Relaxed structures from a DFT study of an extra N atom in amorphous Ti37Al27C36

They can include metastable forms, forms that only their symmetry keeps from distorting, and reference structures, such as a clean host or a free molecule. Many lattices were held, and may come from another functional. Learned potentials proposed many of the starting structures, and made any amorphous part.

A cell of the glass with one added N atom (30 Al, 40 C, 1 N and 40 Ti atoms), relaxed in r2SCAN:
111
Lattice="11.2865 0.076 -0.1078 0.0751 11.1126 0.0638 -0.1044 0.0649 10.8659" pbc="T T T"
Ti 1.238 2.347 0.086
Ti 2.237 9.226 0.11
C 4.442 4.763 0.432
Ti 6.804 4.883 0.401
Ti 9.334 1.325 0.495
C 1.32 4.633 0.492
C 6.511 9.543 0.451
Ti 10.38 4.241 0.722
C 10.018 10.518 0.655
Ti 6.463 0.472 0.764
Al 3.398 6.565 0.856
Ti 10.731 8.517 1.019
Al 3.322 0.659 1.116
N 10.265 6.413 1.205
C 1.512 7.492 1.153
C 10.963 2.226 1.41
C 6.982 6.579 1.545
Al 2.949 3.847 1.625
Al 7.6 8.477 1.71
Ti 4.573 9.152 1.853
Ti 0.586 11.05 1.907
Ti 0.83 5.914 2.144
C 2.725 10.137 2.104
C 8.132 1.213 2.161
Al 7.856 3.237 2.286
Al 8.706 5.866 2.25
Ti 5.265 4.89 2.521
C 4.349 6.664 2.61
Ti 9.121 10.399 2.609
Al 5.016 1.765 2.949
Al 0.995 2.775 2.854
C 10.979 9.302 2.934
Ti 1.79 8.53 3.079
Ti 10.026 1.72 3.331
C 4.002 7.764 3.345
Ti 6.209 7.271 3.649
C 0.709 0.82 3.686
Ti 2.626 0.075 3.976
Al 10.607 7.623 3.965
Ti 10.153 4.47 4.055
C 1.192 6.607 4.104
Ti 7.504 1.382 4.18
C 8.993 6.36 4.153
Al 5.963 10.291 4.234
C 8.656 3.137 4.336
Al 3.211 3.068 4.362
Ti 3.553 6.007 4.527
C 9.141 11.119 4.564
C 5.741 5.513 4.662
Ti 11.149 10.267 4.739
C 1.973 9.448 5.045
Al 1.245 4.821 5.061
Ti 7.642 4.978 5.142
Ti 4.024 8.67 5.121
Al 0.732 1.83 5.345
C 6.198 8.474 5.354
Ti 8.245 8.293 5.606
C 4.482 10.553 5.704
C 2.631 1.568 5.768
Al 5.162 4.053 5.843
C 10.526 8.219 5.939
Ti 4.771 1.347 5.953
C 10.851 4.685 6.044
Ti 1.41 7.674 5.961
Al 9.818 6.336 6.096
Ti 9.747 2.802 6.321
C 3.576 7.11 6.366
Al 8.498 11.178 6.394
Ti 5.705 6.794 6.49
C 7.957 6.448 6.777
Ti 2.649 10.554 6.774
Al 7.123 2.622 6.918
Ti 6.038 9.704 7.031
C 2.909 1.543 7.181
Al 2.943 5.399 7.18
Al 11.204 0.554 7.32
C 8.111 9.541 7.457
Ti 10.115 9.23 7.747
Al 0.239 5.077 7.964
Al 1.42 2.73 8.098
Al 4.103 2.986 8.051
Ti 8.246 4.936 8.248
Al 7.583 7.735 8.311
C 5.647 8.196 8.439
Al 1.338 8.605 8.399
C 1.639 6.469 8.455
Ti 3.671 7.696 8.477
Al 9.02 1.12 8.569
Al 5.923 0.901 8.746
C 2.945 9.717 8.798
Al 5.353 5.205 8.854
Ti 2.809 0.696 9.246
Al 10.305 3.228 9.155
C 10.083 5.294 9.373
C 2.781 2.786 9.637
C 7.113 5.982 9.563
Ti 2.682 4.764 9.775
C 10.011 8.314 9.77
C 0.065 8.778 9.821
Ti 4.854 9.832 9.807
C 7.631 0.837 9.935
Al 7.308 2.828 9.889
Al 11.175 10.887 9.965
Ti 8.31 9.841 10.231
Ti 0.452 6.583 10.254
C 4.616 0.686 10.382
Ti 8.914 6.726 10.482
Ti 6.011 7.611 10.567
Ti 4.526 2.763 10.718
C 1.501 0.354 10.825
C 4.015 8.239 10.871

A cell of the glass after its guest was taken out (30 Al, 40 C and 40 Ti atoms), relaxed in r2SCAN:
110
Lattice="11.2865 0.076 -0.1078 0.0751 11.1126 0.0638 -0.1044 0.0649 10.8659" pbc="T T T"
C 4.102 8.184 0.017
Ti 1.244 2.363 0.085
Ti 2.213 9.223 0.117
C 1.296 4.645 0.432
C 4.442 4.782 0.384
Ti 6.838 4.866 0.421
Ti 9.305 1.335 0.51
C 6.548 9.528 0.475
C 9.996 10.521 0.662
Ti 6.453 0.465 0.764
Ti 10.366 4.192 0.779
Al 3.366 6.569 0.844
Ti 10.712 8.574 1.036
Al 3.311 0.668 1.121
C 1.444 7.479 1.163
C 10.964 2.215 1.413
Al 2.943 3.879 1.615
C 6.94 6.553 1.586
Al 7.714 8.399 1.666
Ti 4.566 9.171 1.852
Ti 0.576 11.087 1.902
C 2.721 10.137 2.108
C 8.11 1.224 2.184
Ti 0.912 5.845 2.195
Al 8.836 5.977 2.178
Al 7.86 3.253 2.329
Ti 5.274 4.922 2.491
C 4.348 6.685 2.592
Ti 9.089 10.416 2.635
Al 5.023 1.797 2.939
Al 1.014 2.752 2.857
C 10.957 9.324 2.946
Ti 1.768 8.528 3.075
Ti 10.019 1.732 3.332
C 4.003 7.778 3.332
Ti 6.223 7.279 3.636
C 0.701 0.824 3.693
Al 10.595 7.608 3.932
Ti 2.622 0.078 3.975
Ti 10.146 4.521 3.999
C 1.21 6.607 4.118
Ti 7.509 1.392 4.216
C 8.959 6.372 4.161
Al 5.981 10.29 4.235
C 8.668 3.153 4.35
Al 3.211 3.055 4.377
Ti 3.548 6.009 4.504
C 5.741 5.52 4.643
C 9.149 11.148 4.584
Ti 11.141 10.267 4.752
Al 1.249 4.8 5.049
C 1.972 9.445 5.043
Ti 7.636 4.982 5.139
Ti 4.024 8.674 5.116
Al 0.737 1.803 5.367
C 6.194 8.471 5.357
Ti 8.235 8.263 5.598
C 4.487 10.557 5.686
C 2.642 1.558 5.771
Al 5.166 4.049 5.819
C 10.518 8.211 5.925
Ti 4.779 1.346 5.957
C 10.854 4.692 6.021
Ti 1.41 7.667 5.959
Al 9.814 6.33 6.095
Ti 9.766 2.843 6.314
C 3.578 7.102 6.353
Al 8.534 11.158 6.425
Ti 5.696 6.788 6.485
C 7.948 6.431 6.78
Ti 2.643 10.556 6.769
Al 7.122 2.641 6.931
Ti 6.037 9.697 7.035
C 2.912 1.537 7.185
Al 2.959 5.393 7.166
Al 11.184 0.509 7.305
C 8.115 9.52 7.476
Ti 10.115 9.172 7.736
Al 4.101 2.984 8.045
Al 0.233 5.061 7.954
Al 1.406 2.702 8.097
Ti 8.241 4.923 8.258
Al 7.566 7.72 8.311
C 1.636 6.468 8.426
C 5.639 8.182 8.448
Al 1.347 8.638 8.384
Ti 3.669 7.7 8.468
Al 9.025 1.167 8.577
Al 5.91 0.89 8.747
C 2.96 9.718 8.796
Al 5.346 5.189 8.895
Al 10.316 3.254 9.184
Ti 2.81 0.687 9.252
C 10.094 5.303 9.395
C 2.78 2.775 9.634
C 7.107 5.976 9.576
Ti 2.675 4.758 9.754
C 10.1 8.224 9.843
C 0.069 8.809 9.808
Ti 4.858 9.819 9.817
C 7.623 0.838 9.931
Al 7.284 2.822 9.885
Al 11.163 10.914 9.962
Ti 0.479 6.587 10.201
Ti 8.296 9.845 10.214
C 4.609 0.673 10.398
Ti 8.882 6.737 10.451
Ti 5.995 7.587 10.59
Ti 4.518 2.774 10.716
C 1.496 0.354 10.825

A cell of the glass after its guest was taken out (30 Al, 40 C and 40 Ti atoms), relaxed in r2SCAN:
110
Lattice="11.2865 0.076 -0.1078 0.0751 11.1126 0.0638 -0.1044 0.0649 10.8659" pbc="T T T"
C 4.712 4.99 0.009
C 4.101 8.274 0.033
Ti 2.177 9.231 0.113
Ti 1.308 2.489 0.173
C 1.129 4.636 0.267
Ti 6.805 4.939 0.381
C 6.539 9.545 0.439
Ti 9.318 1.371 0.518
Al 3.459 6.585 0.648
Ti 6.462 0.464 0.741
C 9.997 10.551 0.666
Ti 10.424 4.293 0.836
Ti 10.691 8.587 1.024
Al 3.359 0.601 1.077
C 1.383 7.494 1.173
C 10.95 2.283 1.439
Al 7.67 8.41 1.642
C 6.784 6.569 1.689
Ti 4.542 9.171 1.89
Ti 0.589 11.108 1.903
Al 3.229 3.083 2.018
C 2.691 10.129 2.113
C 8.121 1.25 2.185
Ti 1.442 5.729 2.213
Al 8.708 5.987 2.184
Al 7.842 3.276 2.322
C 3.665 6.201 2.541
Ti 5.276 4.826 2.56
Ti 9.079 10.422 2.635
Al 0.924 2.902 2.93
C 10.94 9.305 2.947
Ti 1.752 8.503 3.049
Al 5.097 1.656 3.058
C 3.949 7.538 3.13
Ti 10.022 1.738 3.339
Ti 6.169 7.28 3.611
C 0.701 0.827 3.699
Al 10.617 7.592 3.946
Ti 2.625 0.067 3.966
Ti 10.172 4.599 3.991
C 1.178 6.558 4.135
Ti 7.524 1.425 4.237
C 8.982 6.393 4.163
Al 5.994 10.263 4.224
C 8.72 3.18 4.342
Al 3.208 3.042 4.58
C 5.711 5.511 4.587
Ti 3.517 5.97 4.567
C 9.141 11.145 4.586
Ti 11.132 10.266 4.751
Ti 4.017 8.621 4.971
C 1.975 9.427 5.019
Ti 7.644 4.985 5.109
Al 1.23 4.792 5.161
C 6.19 8.452 5.315
Al 0.75 1.782 5.383
Ti 8.224 8.262 5.564
C 4.479 10.499 5.665
C 2.656 1.497 5.801
Al 5.208 4.048 5.837
Ti 1.431 7.666 5.948
C 10.514 8.226 5.932
Ti 4.819 1.286 6.023
C 10.815 4.71 6.071
Al 9.803 6.359 6.125
Ti 9.766 2.864 6.313
C 3.578 7.156 6.35
Al 8.517 11.174 6.437
Ti 5.689 6.765 6.462
C 7.919 6.43 6.754
Ti 2.656 10.518 6.762
Al 7.142 2.652 6.931
Ti 6.017 9.676 7
C 2.898 1.502 7.215
Al 2.978 5.422 7.186
Al 11.172 0.503 7.3
C 8.099 9.518 7.456
Ti 10.093 9.177 7.725
Al 4.075 2.995 8.043
Al 0.242 5.104 7.979
Al 1.377 2.714 8.152
Ti 8.248 4.946 8.24
Al 7.547 7.729 8.284
C 1.653 6.503 8.422
Ti 3.66 7.748 8.442
Al 1.336 8.644 8.377
C 5.629 8.211 8.451
Al 9.05 1.237 8.579
Al 5.938 0.923 8.733
C 2.95 9.736 8.794
Al 5.385 5.182 8.91
Al 10.322 3.309 9.246
Ti 2.798 0.724 9.257
C 10.089 5.359 9.365
C 7.177 6.053 9.561
C 2.787 2.819 9.664
Ti 2.631 4.8 9.761
C 10.115 8.263 9.832
C 0.064 8.869 9.795
Ti 4.867 9.859 9.799
C 7.642 0.867 9.922
Al 7.307 2.856 9.895
Al 11.173 10.975 9.958
Ti 8.318 9.884 10.202
Ti 0.507 6.608 10.262
C 4.635 0.73 10.378
Ti 8.924 6.768 10.421
Ti 5.953 7.585 10.572
Ti 4.535 2.86 10.699
C 1.498 0.388 10.838

A cell of the glass after its guest was taken out (30 Al, 40 C and 40 Ti atoms), relaxed in r2SCAN:
110
Lattice="11.2865 0.076 -0.1078 0.0751 11.1126 0.0638 -0.1044 0.0649 10.8659" pbc="T T T"
C 1.595 0.356 0.018
C 4.677 4.96 0.015
Ti 1.357 2.524 0.141
Ti 2.198 9.216 0.098
C 1.128 4.656 0.236
Ti 6.757 4.985 0.419
C 6.544 9.577 0.384
Al 3.534 6.591 0.638
Ti 9.354 1.412 0.657
Ti 10.352 4.487 0.737
C 10.051 10.587 0.704
Ti 6.466 0.48 0.754
Ti 10.735 8.576 0.992
Al 3.367 0.579 1.075
C 1.461 7.45 1.135
C 6.775 6.647 1.624
Al 7.61 8.475 1.649
Ti 4.565 9.166 1.865
Al 3.136 3.044 2.035
Ti 0.67 10.899 1.991
C 10.198 2.951 2.063
C 2.704 10.097 2.115
C 8.053 1.153 2.247
Ti 1.486 5.675 2.162
Al 8.662 6.047 2.172
Al 8.008 3.234 2.296
Ti 5.194 4.731 2.601
C 3.764 6.241 2.55
Ti 9.1 10.348 2.603
Al 0.789 2.734 2.896
C 11.011 9.213 2.924
Ti 1.824 8.419 3.047
Al 5.046 1.649 3.055
C 3.987 7.555 3.154
Ti 9.945 1.522 3.632
Ti 6.184 7.248 3.61
C 0.67 0.769 3.694
Ti 10.11 4.407 3.863
Al 10.675 7.474 3.866
C 8.983 6.352 4.093
C 1.268 6.54 4.102
Ti 2.75 11.135 4.056
Ti 7.451 1.333 4.228
Al 5.92 10.234 4.163
C 8.628 3.06 4.507
Al 3.209 3.056 4.597
C 5.727 5.483 4.59
Ti 3.513 5.945 4.571
C 9.001 10.786 4.597
Ti 11.171 10.11 4.764
Ti 4.028 8.602 5.004
C 2 9.387 5.033
Al 1.162 4.764 5.067
Ti 7.659 4.953 5.105
C 6.247 8.469 5.276
Al 0.772 1.71 5.408
Ti 8.357 8.718 5.357
C 4.491 10.491 5.676
C 2.678 1.495 5.794
Al 5.225 4.049 5.882
Ti 1.438 7.616 5.946
C 10.525 8.229 5.853
Ti 4.826 1.281 6.033
C 10.756 4.79 6.006
Al 9.684 6.425 6.018
Al 8.638 0.138 6.4
Ti 9.906 2.927 6.412
Ti 5.743 6.778 6.45
C 3.602 7.116 6.351
C 7.869 6.338 6.768
Ti 2.672 10.52 6.77
Al 7.204 2.623 6.872
Ti 6.079 9.721 6.955
C 2.921 1.496 7.214
Al 2.955 5.397 7.169
Al 11.197 0.458 7.342
C 8.148 9.568 7.407
Ti 10.115 9.125 7.732
Al 0.169 5.15 7.914
Al 1.357 2.726 8.078
Al 4.053 2.999 8.059
Al 7.586 7.748 8.197
Ti 8.215 4.944 8.276
C 1.637 6.489 8.39
Ti 3.694 7.76 8.397
C 5.664 8.259 8.389
Al 1.354 8.65 8.364
Al 9.075 1.315 8.625
Al 5.979 1.01 8.756
C 2.951 9.747 8.791
Al 5.356 5.182 8.92
Ti 2.761 0.731 9.26
Al 10.354 3.36 9.299
C 10.054 5.409 9.334
C 7.14 6.057 9.563
C 2.722 2.822 9.659
Ti 2.619 4.818 9.746
C 10.118 8.307 9.815
C 0.096 8.878 9.799
Ti 4.866 9.914 9.752
C 7.704 0.913 9.994
Al 7.359 2.897 10.01
Al 11.192 10.989 10.015
Ti 0.494 6.627 10.215
Ti 8.352 9.927 10.216
C 4.633 0.764 10.353
Ti 8.879 6.838 10.4
Ti 5.992 7.666 10.499
Ti 4.518 2.87 10.69
C 4.038 8.344 10.858

A cell of the glass with one added N atom (30 Al, 40 C, 1 N and 40 Ti atoms), relaxed in r2SCAN:
111
Lattice="11.2547 -0.2421 0.0529 -0.2423 11.3193 0.2202 0.0517 0.2274 10.7646" pbc="T T T"
Ti 7.39 0.004 0.142
Ti 10.592 7.888 0.214
C 7.886 5.772 0.488
C 9.346 5.982 0.548
C 9.215 1.563 0.561
Al 3.879 6.5 0.716
Ti 9.884 10.757 0.736
Ti -0.044 2.448 0.791
Ti 8.672 3.813 0.772
Al 3.219 1.709 0.898
Al 11.049 4.984 0.938
Ti 5.728 8.643 1.06
C 8.824 8.961 1.073
Ti 6.152 2.169 1.215
Al 1.401 10.913 1.413
Al 3.031 8.827 1.645
C 5.869 10.532 1.804
Al 1.99 4.051 1.903
Ti 6.247 5.427 1.94
C 0.125 0.699 1.973
Al 1.471 6.811 2.079
Ti 8.505 7.091 2.063
C 9.662 9.033 2.244
C 6.635 0.37 2.276
C 7.458 3.387 2.331
C 6.632 7.621 2.649
Ti 7.583 9.729 2.821
Ti 8.775 1.31 2.931
Ti 4.142 10.962 2.906
C 10.935 1.307 3.068
Ti 4.198 3.063 3.081
C 6.283 3.437 3.146
Ti 1.801 1.406 3.436
Al 3.654 5.69 3.419
Al 10.756 7.779 3.461
Al 4.84 7.996 3.472
Al 11.005 5.068 3.645
Ti 10.338 10.455 3.718
C 9.359 6.352 3.828
Ti 8.463 4.257 3.939
C 4.001 1.217 4.02
Al 1.729 9.853 4.136
Ti 6.312 1.411 4.201
C 8.391 10.795 4.476
C 3.267 0.113 4.606
Ti 7.121 6.905 4.606
C 8.578 2.308 4.817
Al 1.899 4.132 4.802
Ti 10.754 2.315 4.868
C 3.852 4.292 4.884
Ti 5.857 4.359 5.028
Al 1.472 7.037 5.247
C 1.555 2.246 5.316
C 5.478 8.222 5.269
C 8.832 9.734 5.333
Ti 6.668 9.886 5.565
C 7.716 5.124 5.681
Ti 3.942 9.647 5.749
Ti 3.588 2.249 5.791
Al 9.406 6.377 5.835
Al 10.833 9.02 5.913
Ti 4.284 6.647 5.983
C 6.171 0.348 6.135
Ti 8.729 0.625 6.144
Ti 1.6 0.259 6.182
C 6.349 7.816 6.343
Al 11.143 4.693 6.352
Al 6.19 2.296 6.687
Ti 8.596 3.562 6.742
C 10.601 1.346 6.794
C 5.213 10.596 7.075
Ti 8.461 8.618 7.241
Al 1.94 8.86 7.237
Ti 1.087 2.776 7.34
Ti 6.831 5.961 7.346
N 3.74 8.191 7.383
Al 2.056 5.439 7.521
C 2.869 1.398 7.637
C 0.114 0.878 7.672
C 7.846 1.879 7.721
Al 4.588 4.409 7.668
Ti 11.131 7.124 7.835
Al 3.447 10.922 8.09
Ti 5.635 8.697 8.214
C 8.517 10.458 8.25
Ti 6.818 0.071 8.265
C 7.901 4.664 8.468
C 7.324 7.538 8.724
Al 3.831 6.853 8.754
Ti 10.599 10.092 8.753
Ti 9.646 1.784 9.039
Al 4.163 2.13 8.989
C 9.002 4.063 9.034
Al 10.959 4.383 9.042
C 9.887 8.162 9.053
Ti 6.918 2.879 9.225
Ti 1.531 0.972 9.293
Ti 8.916 6.313 9.296
C 0.449 2.812 9.479
C 8.776 11.058 9.541
C 5.722 1.28 9.91
Al 2.104 3.874 9.943
Ti 8.048 9.116 9.932
Al 1.98 9.433 9.948
Al 1.548 6.645 9.992
C 6.096 9.881 9.986
Al 6.302 6.484 10.088
C 0.382 10.461 10.546
Ti 4.38 11.002 10.739
C 8.07 2.233 10.752
Al 4.588 4.269 10.835

A cell of the glass after its guest was taken out (30 Al, 40 C and 40 Ti atoms), relaxed in r2SCAN:
110
Lattice="11.2547 -0.2421 0.0529 -0.2423 11.3193 0.2202 0.0517 0.2274 10.7646" pbc="T T T"
Ti 7.399 0.008 0.14
Ti 10.606 7.905 0.228
C 7.921 5.778 0.531
C 9.23 1.572 0.558
C 9.369 6.004 0.573
Ti 9.886 10.762 0.743
Ti -0.023 2.462 0.778
Ti 8.698 3.819 0.773
Al 3.903 6.443 0.821
Al 3.234 1.745 0.858
Al 11.084 5.01 0.896
Ti 5.75 8.626 1.082
C 8.803 8.979 1.087
Ti 6.163 2.193 1.208
Al 1.404 10.94 1.398
Al 3.026 8.818 1.599
C 5.857 10.531 1.787
Al 2.016 4.089 1.885
C 0.111 0.712 1.978
Ti 6.269 5.419 1.998
Al 1.469 6.83 2.103
Ti 8.495 7.117 2.096
C 6.622 0.378 2.241
C 7.487 3.377 2.34
C 9.638 9.046 2.259
C 6.625 7.645 2.725
Ti 4.1 10.985 2.84
Ti 8.774 1.352 2.925
Ti 7.547 9.759 2.853
C 10.914 1.331 3.064
Ti 4.214 3.093 3.079
C 6.302 3.415 3.144
Ti 1.782 1.447 3.388
Al 3.664 5.699 3.488
Al 10.736 7.798 3.479
Al 4.823 8.035 3.509
Al 10.993 5.042 3.62
Ti 10.312 10.479 3.737
C 9.371 6.352 3.84
C 3.985 1.237 3.929
Ti 8.453 4.271 3.964
Al 1.703 9.873 4.078
Ti 6.308 1.339 4.187
C 3.186 0.167 4.507
C 8.349 10.823 4.495
Ti 7.092 6.913 4.669
C 8.58 2.325 4.834
Al 1.918 4.137 4.826
Ti 10.762 2.341 4.873
C 3.869 4.278 4.959
Ti 5.876 4.344 5.021
Al 1.512 7.056 5.174
C 1.556 2.252 5.3
C 8.787 9.745 5.334
C 5.323 8.244 5.396
Ti 3.958 9.838 5.611
Ti 6.626 9.861 5.603
C 7.7 5.149 5.725
Ti 3.588 2.14 5.761
Al 9.394 6.389 5.85
Al 10.857 9.033 5.925
Ti 4.237 6.625 6.016
Ti 1.553 0.26 6.146
C 6.056 0.318 6.132
Ti 8.75 0.637 6.151
Al 11.153 4.721 6.354
C 6.274 7.799 6.391
Al 6.193 2.267 6.67
C 10.615 1.371 6.795
Ti 8.582 3.571 6.757
C 5.189 10.545 7.129
Al 2.156 8.666 7.159
Ti 1.139 2.789 7.338
Ti 8.454 8.626 7.252
Al 4.424 4.27 7.431
Ti 6.754 5.925 7.413
Al 2.036 5.587 7.529
C 2.858 1.312 7.606
C 0.113 0.899 7.676
C 7.844 1.86 7.709
Ti -0.111 7.404 7.778
Al 3.398 10.813 8.072
Ti 6.809 0.044 8.269
Ti 5.607 8.667 8.286
C 8.518 10.455 8.258
C 7.887 4.66 8.507
C 7.316 7.529 8.738
Ti 10.591 10.108 8.759
Al 4.16 2.08 8.935
Al 4.025 6.574 8.863
Ti 9.67 1.785 9.031
C 9.017 4.072 9.031
Al 10.979 4.398 9.03
C 9.886 8.171 9.061
Ti 6.926 2.852 9.225
Ti 1.538 0.963 9.285
Ti 8.93 6.319 9.306
C 0.478 2.827 9.466
C 8.782 11.064 9.544
C 5.724 1.264 9.888
Al 2.143 3.892 9.909
Ti 8.056 9.113 9.942
Al 1.98 9.408 9.881
Al 1.606 6.69 9.979
C 6.107 9.869 10.002
Al 6.363 6.522 10.187
C 0.394 10.457 10.545
C 8.089 2.238 10.742
Al 4.682 4.293 10.71
Ti 4.401 10.982 10.713

A cell of the glass with one added N atom (30 Al, 40 C, 1 N and 40 Ti atoms), relaxed in r2SCAN:
111
Lattice="11.3664 -0.0949 0.0507 -0.0929 10.8277 -0.1301 0.0489 -0.1298 11.0507" pbc="T T T"
Al 2.8 7.575 -0.075
Al 0.241 8.81 -0.09
Al 2.33 10.509 0
Al 9.641 6.762 0.126
C 10.237 1.828 0.2
Al 8.468 9.132 0.222
Al 6.578 0.905 0.276
Al 9.459 3.83 0.283
Al 2.23 2.452 0.56
Ti 6.945 3.819 0.989
Al 4.802 9.053 0.977
C 5.519 2.328 1.282
Al 8.776 1.316 1.579
Ti 0.602 6.645 1.568
Ti 6.988 7.04 1.596
C 5.649 5.302 1.73
Ti 11.029 10.613 1.842
Ti 4.377 0.688 1.897
C 0.134 8.704 1.944
Ti 11.069 2.74 2.054
Ti 4.321 3.64 2.23
Ti 2.309 9.049 2.159
Al 9.301 5.458 2.35
Ti 6.949 10.042 2.35
Ti 4.102 6.675 2.413
Al 2.011 4.65 2.604
C 5.786 8.345 2.562
C 9.11 10.323 2.562
C 0.03 4.792 2.712
Al 2.132 1.574 2.832
Ti 9.533 8.147 2.82
C 1.992 6.947 3.101
Al 6.356 2.223 3.156
N 8.049 6.549 3.337
C 0.249 1.393 3.375
C 5.757 0.429 3.509
C 2.887 10.72 3.494
Al 8.639 3.217 3.575
Ti 6.316 5.168 3.729
C 10.378 4.309 3.788
C 8.483 9.8 3.832
Al 0.547 8.594 3.917
Ti 4.59 9.585 4.038
C 5.083 3.453 4.247
Ti 9.761 0.783 4.347
C 2.386 9.568 4.299
Ti 0.514 6.011 4.391
C 4.79 6.566 4.379
Ti 6.989 7.965 4.431
Ti 0.748 3.124 4.597
Ti 4.202 1.529 4.706
Ti 1.122 0.286 4.942
C 10.504 7.427 4.86
Ti 2.918 7.557 4.887
Ti 3.326 4.594 4.986
C 8.135 1.977 5.073
Ti 9.051 5.745 5.08
Ti 6.995 0.078 5.212
C 4.991 7.806 5.189
C 10.618 4.315 5.291
Ti 9.544 9.122 5.64
Ti 6.641 3.409 5.746
C 2.193 1.797 5.892
C 7.076 5.469 5.999
C 1.808 6.178 6
C 4.995 -0.039 6.073
C 10.708 0.166 6.249
C 2.04 3.19 6.265
C 7.461 9.001 6.285
Ti 5.129 6.121 6.4
C 7.785 1.616 6.496
Ti 9.382 3.17 6.532
C 3.047 5.97 6.642
Al 0.194 7.51 6.596
Ti 5.461 8.958 6.839
C 8.06 4.805 6.912
Ti 3.239 0.228 7.084
Ti 0.669 4.684 7.092
Al 5.737 1.467 7.334
Ti 0.471 1.8 7.27
Ti 7.755 7.035 7.287
Al 9.095 0.374 7.446
Al 0.402 9.986 7.443
C 8.349 9.186 7.455
Ti 3.26 3.413 7.98
C 10.613 6.491 8.075
C 10.605 3.254 8.182
C 5.842 6.936 8.202
C 4.103 1.451 8.579
Ti 6.466 4.544 8.655
Ti 3.614 6.174 8.682
Al 2.591 8.854 8.655
Ti 9.432 4.954 8.794
Ti 9.811 8.257 8.806
C 1.825 4.797 8.919
Al 7.406 9.951 9.117
Al 2.175 1.232 9.263
Al 9.381 2.021 9.348
C 4.466 4.456 9.487
Al 4.625 10.663 9.476
Ti 0.666 6.342 9.582
Al 5.164 8.165 9.609
Ti 0.486 3.48 9.805
C 8.075 3.528 9.918
Al 7.445 6.804 9.881
C 6.847 2.896 9.986
Al 11.115 0.141 10.106
Ti 4.899 2.577 10.268
C 10.798 5.011 10.656
Al 2.785 4.691 10.802
Al 5.223 5.703 10.926

A cell of the glass after its guest was taken out (30 Al, 40 C and 40 Ti atoms), relaxed in r2SCAN:
110
Lattice="11.3664 -0.0949 0.0507 -0.0929 10.8277 -0.1301 0.0489 -0.1298 11.0507" pbc="T T T"
Al 0.244 8.831 -0.101
Al 2.344 10.516 -0.018
Al 9.637 6.796 0.134
C 10.241 1.843 0.218
Al 8.505 9.183 0.204
Al 6.573 0.88 0.291
Al 9.462 3.872 0.29
Al 2.204 2.463 0.572
Ti 6.95 3.792 1.047
Al 4.83 8.99 1.028
C 5.511 2.297 1.299
Ti 7.019 7.014 1.541
Al 8.771 1.331 1.583
Ti 0.639 6.653 1.557
C 5.627 5.261 1.736
Ti 11.042 10.689 1.795
Ti 4.378 0.65 1.907
C 0.174 8.759 1.942
Ti 11.022 2.786 2.092
Ti 2.315 9.058 2.147
Ti 4.291 3.583 2.235
Al 9.214 5.529 2.399
Ti 4.074 6.634 2.408
Ti 6.981 9.998 2.362
Al 1.979 4.6 2.579
C 5.866 8.286 2.597
C 9.121 10.369 2.559
C -0.008 4.867 2.678
Al 2.135 1.571 2.841
Ti 9.617 8.253 2.796
C 1.988 6.966 3.11
Al 6.354 2.192 3.185
C 0.251 1.389 3.39
C 5.771 0.39 3.514
C 2.895 10.713 3.502
Al 8.611 3.271 3.58
Ti 6.229 5.091 3.741
C 10.411 4.292 3.777
C 8.519 9.833 3.838
Al 0.586 8.563 3.927
Ti 4.601 9.548 4.026
C 5.06 3.419 4.264
C 2.381 9.554 4.274
Ti 9.769 0.813 4.369
Ti 0.553 5.997 4.387
C 4.755 6.554 4.377
Ti 6.951 7.835 4.522
Ti 0.77 3.087 4.63
Ti 4.19 1.491 4.714
C 10.478 7.406 4.789
Ti 2.908 7.544 4.904
Ti 1.129 0.272 4.956
Ti 3.305 4.556 4.983
C 8.1 1.99 5.063
Ti 9.145 5.717 5.134
Ti 6.999 0.039 5.215
C 4.97 7.781 5.202
C 10.64 4.272 5.282
Ti 9.544 9.119 5.627
Ti 6.633 3.436 5.763
C 7.134 5.622 5.765
C 2.192 1.767 5.917
C 1.833 6.12 5.993
C 4.977 -0.06 6.077
C 10.701 0.17 6.245
C 2.061 3.168 6.278
C 7.453 8.982 6.279
Ti 5.15 6.078 6.391
C 7.773 1.613 6.489
Ti 9.351 3.172 6.539
C 3.066 5.909 6.64
Al 0.2 7.512 6.554
C 7.961 4.864 6.847
Ti 5.441 8.944 6.844
Ti 3.234 0.23 7.121
Ti 0.637 4.685 7.093
Al 5.733 1.448 7.327
Ti 0.466 1.796 7.285
Ti 7.739 7.047 7.288
Al 9.096 0.378 7.449
C 8.341 9.183 7.448
Al 0.398 9.975 7.429
Ti 3.293 3.454 7.966
C 10.601 6.484 8.02
C 10.594 3.266 8.18
C 5.826 6.924 8.19
C 4.115 1.47 8.585
Al 2.587 8.845 8.642
Ti 6.454 4.558 8.696
Ti 3.621 6.19 8.667
Ti 9.432 4.969 8.786
Ti 9.816 8.269 8.784
C 1.827 4.813 8.915
Al 7.398 9.944 9.109
Al 2.193 1.288 9.278
Al 9.383 2.041 9.355
C 4.471 4.471 9.518
Al 4.622 10.671 9.483
Ti 0.664 6.369 9.556
Al 5.18 8.169 9.617
Ti 0.48 3.508 9.804
C 8.073 3.544 9.921
Al 7.459 6.831 9.877
C 6.841 2.926 10.026
Al 11.127 0.176 10.087
Ti 4.897 2.58 10.291
C 10.782 5.055 10.64
Al 2.789 4.698 10.796
Al 5.227 5.721 10.948
Al 2.85 7.454 10.968
